Relaxed structures from a DFT study of AlCpCl2 adsorbed on Al/Rh-terminated RhAl(110)

They can include metastable forms and reference structures, such as a clean host or a free molecule. Learned potentials proposed many of the starting structures, and made any amorphous part.

A slab (Al33C5Cl2H5Rh32), relaxed in rev-vdW-DF2 with the first 32 atoms held:
77
Lattice="10.3569 0 0 -3.4523 9.7646 0 0 0 22.5" pbc="T T F"
Rh 0.863 1.221 6
Al 3.452 1.221 6
Rh 6.042 1.221 6
Al 8.631 1.221 6
Al 0 3.662 6
Rh 2.589 3.662 6
Al 5.178 3.662 6
Rh 7.768 3.662 6
Rh -0.863 6.103 6
Al 1.726 6.103 6
Rh 4.315 6.103 6
Al 6.905 6.103 6
Al -1.726 8.544 6
Rh 0.863 8.544 6
Al 3.452 8.544 6
Rh 6.042 8.544 6
Al 0 0 8.114
Rh 2.589 0 8.114
Al 5.178 0 8.114
Rh 7.768 0 8.114
Rh -0.863 2.441 8.114
Al 1.726 2.441 8.114
Rh 4.315 2.441 8.114
Al 6.905 2.441 8.114
Al -1.726 4.882 8.114
Rh 0.863 4.882 8.114
Al 3.452 4.882 8.114
Rh 6.042 4.882 8.114
Rh -2.589 7.324 8.114
Al 0 7.324 8.114
Rh 2.589 7.324 8.114
Al 5.179 7.324 8.114
Rh 0.872 1.216 10.179
Rh 6.02 1.233 10.197
Al 8.646 1.22 10.235
Al -0.008 3.647 10.219
Rh 2.612 3.647 10.212
Rh 7.743 3.687 10.204
Rh -0.862 6.097 10.174
Rh 4.321 6.093 10.23
Al -1.729 8.541 10.246
Rh 0.874 8.536 10.193
Al 3.457 8.544 10.244
Rh 6.046 8.542 10.171
Al 3.448 1.217 10.261
Al 5.178 3.659 10.276
Al 1.73 6.116 10.254
Al 6.912 6.107 10.264
Rh 7.785 0.003 12.23
Rh -0.846 2.456 12.238
Al 6.983 2.407 12.34
Rh 0.859 4.911 12.266
Rh -2.592 7.331 12.26
Rh 2.596 7.343 12.325
Rh -0.867 9.754 12.254
Rh 4.358 2.442 12.4
Al 1.717 2.456 12.402
Al -1.698 4.897 12.431
Al 3.427 4.868 12.421
Rh 6.012 4.852 12.399
Al -0.045 7.315 12.413
Al 5.206 7.342 12.354
Al 1.713 9.761 12.355
Al 0.007 0.014 12.454
C 5.304 2.703 14.459
C 3.914 3.026 14.53
C 6.081 3.967 14.463
C 5.155 5.055 14.502
Al 1.784 5.36 14.485
C 3.756 4.514 14.711
H 5.724 1.773 14.846
H 7.087 4.015 14.884
H 5.424 6.022 14.93
Cl 2.45 7.483 14.9
H 3.189 2.338 14.97
H 3.498 4.721 15.774
Cl 0.758 4.654 16.234

A slab (Al33C5Cl2H5Rh32), relaxed in rev-vdW-DF2 with the first 32 atoms held:
77
Lattice="10.3569 0 0 -3.4523 9.7646 0 0 0 22.5" pbc="T T F"
Rh 0.863 1.221 6
Al 3.452 1.221 6
Rh 6.042 1.221 6
Al 8.631 1.221 6
Al 0 3.662 6
Rh 2.589 3.662 6
Al 5.178 3.662 6
Rh 7.768 3.662 6
Rh -0.863 6.103 6
Al 1.726 6.103 6
Rh 4.315 6.103 6
Al 6.905 6.103 6
Al -1.726 8.544 6
Rh 0.863 8.544 6
Al 3.452 8.544 6
Rh 6.042 8.544 6
Al 0 0 8.114
Rh 2.589 0 8.114
Al 5.178 0 8.114
Rh 7.768 0 8.114
Rh -0.863 2.441 8.114
Al 1.726 2.441 8.114
Rh 4.315 2.441 8.114
Al 6.905 2.441 8.114
Al -1.726 4.882 8.114
Rh 0.863 4.882 8.114
Al 3.452 4.882 8.114
Rh 6.042 4.882 8.114
Rh -2.589 7.324 8.114
Al 0 7.324 8.114
Rh 2.589 7.324 8.114
Al 5.179 7.324 8.114
Rh 0.839 1.246 10.204
Al 3.444 1.205 10.218
Rh 6.064 1.206 10.213
Rh 2.59 3.656 10.173
Rh 7.773 3.653 10.229
Rh -0.859 6.102 10.171
Al 1.724 6.101 10.245
Rh 4.326 6.096 10.192
Al 6.909 6.104 10.244
Al -1.711 8.544 10.236
Rh 0.872 8.54 10.179
Rh 6.021 8.557 10.197
Al 8.63 1.219 10.276
Al 0.007 3.668 10.264
Al 5.182 3.675 10.253
Al 3.449 8.542 10.262
Rh 2.607 0.016 12.238
Rh -2.572 7.327 12.231
Rh 4.31 2.469 12.264
Rh 0.862 4.892 12.259
Rh 6.047 4.901 12.324
Rh 2.586 7.314 12.255
Al -3.373 9.732 12.341
Al 5.171 0.014 12.403
Rh 7.816 0.003 12.402
Al 6.878 2.427 12.424
Rh 9.463 2.417 12.395
Al 1.754 2.457 12.43
Al -1.699 4.904 12.352
Al 3.407 4.874 12.412
Al 5.167 7.32 12.357
Al 0.007 7.339 12.455
C 8.775 0.28 14.458
C 7.38 0.587 14.531
C 9.538 1.552 14.461
C 8.599 2.629 14.5
Al 5.228 2.91 14.484
C 7.207 2.073 14.71
H 5.755 9.12 14.845
H 0.185 1.612 14.883
H 8.858 3.602 14.921
Cl 5.882 5.036 14.903
H 3.212 9.658 14.974
H 6.942 2.278 15.772
Cl 4.209 2.195 16.233

A slab (Al33C5Cl2H5Rh32), relaxed in rev-vdW-DF2 with the first 32 atoms held:
77
Lattice="10.3569 0 0 -3.4523 9.7646 0 0 0 22.5" pbc="T T F"
Rh 0.863 1.221 6
Al 3.452 1.221 6
Rh 6.042 1.221 6
Al 8.631 1.221 6
Al 0 3.662 6
Rh 2.589 3.662 6
Al 5.178 3.662 6
Rh 7.768 3.662 6
Rh -0.863 6.103 6
Al 1.726 6.103 6
Rh 4.315 6.103 6
Al 6.905 6.103 6
Al -1.726 8.544 6
Rh 0.863 8.544 6
Al 3.452 8.544 6
Rh 6.042 8.544 6
Al 0 0 8.114
Rh 2.589 0 8.114
Al 5.178 0 8.114
Rh 7.768 0 8.114
Rh -0.863 2.441 8.114
Al 1.726 2.441 8.114
Rh 4.315 2.441 8.114
Al 6.905 2.441 8.114
Al -1.726 4.882 8.114
Rh 0.863 4.882 8.114
Al 3.452 4.882 8.114
Rh 6.042 4.882 8.114
Rh -2.589 7.324 8.114
Al 0 7.324 8.114
Rh 2.589 7.324 8.114
Al 5.179 7.324 8.114
Rh 0.861 1.226 10.193
Al 3.438 1.207 10.232
Rh 6.02 1.23 10.182
Al 8.624 1.212 10.241
Rh 2.575 3.666 10.195
Rh 7.749 3.676 10.199
Rh -0.838 6.09 10.2
Rh 4.334 6.094 10.204
Al -1.724 8.549 10.245
Rh 0.863 8.548 10.183
Rh 6.052 8.539 10.177
Al 3.456 8.557 10.239
Al 0.006 3.657 10.257
Al 5.184 3.678 10.252
Al 1.733 6.109 10.257
Al 6.907 6.11 10.261
Rh 9.475 2.435 12.238
Rh -2.572 7.335 12.247
Rh 2.603 7.361 12.239
Rh 4.315 9.757 12.247
Rh 2.595 0.018 12.255
Rh 4.304 2.476 12.275
Rh 0.84 4.901 12.339
Rh 6.029 4.89 12.348
Al 6.899 2.378 12.398
Al 3.416 4.889 12.372
Al 8.613 4.883 12.354
Al 0.01 7.382 12.395
Al 5.184 7.36 12.415
Al 6.897 9.758 12.428
Al 5.188 0.045 12.516
Al 1.748 2.432 12.476
H 0.409 5.32 14.481
Al 4.646 2.971 14.614
C 1.21 4.584 14.674
H 0.031 2.671 14.888
Cl 6.082 4.739 14.904
C 0.972 3.203 15.04
C 2.476 4.952 15.187
H 2.892 5.959 15.193
C 2.07 2.741 15.749
C 3.04 3.809 15.832
Cl 5.408 1.448 15.949
H 2.198 1.744 16.167
H 3.782 3.888 16.635
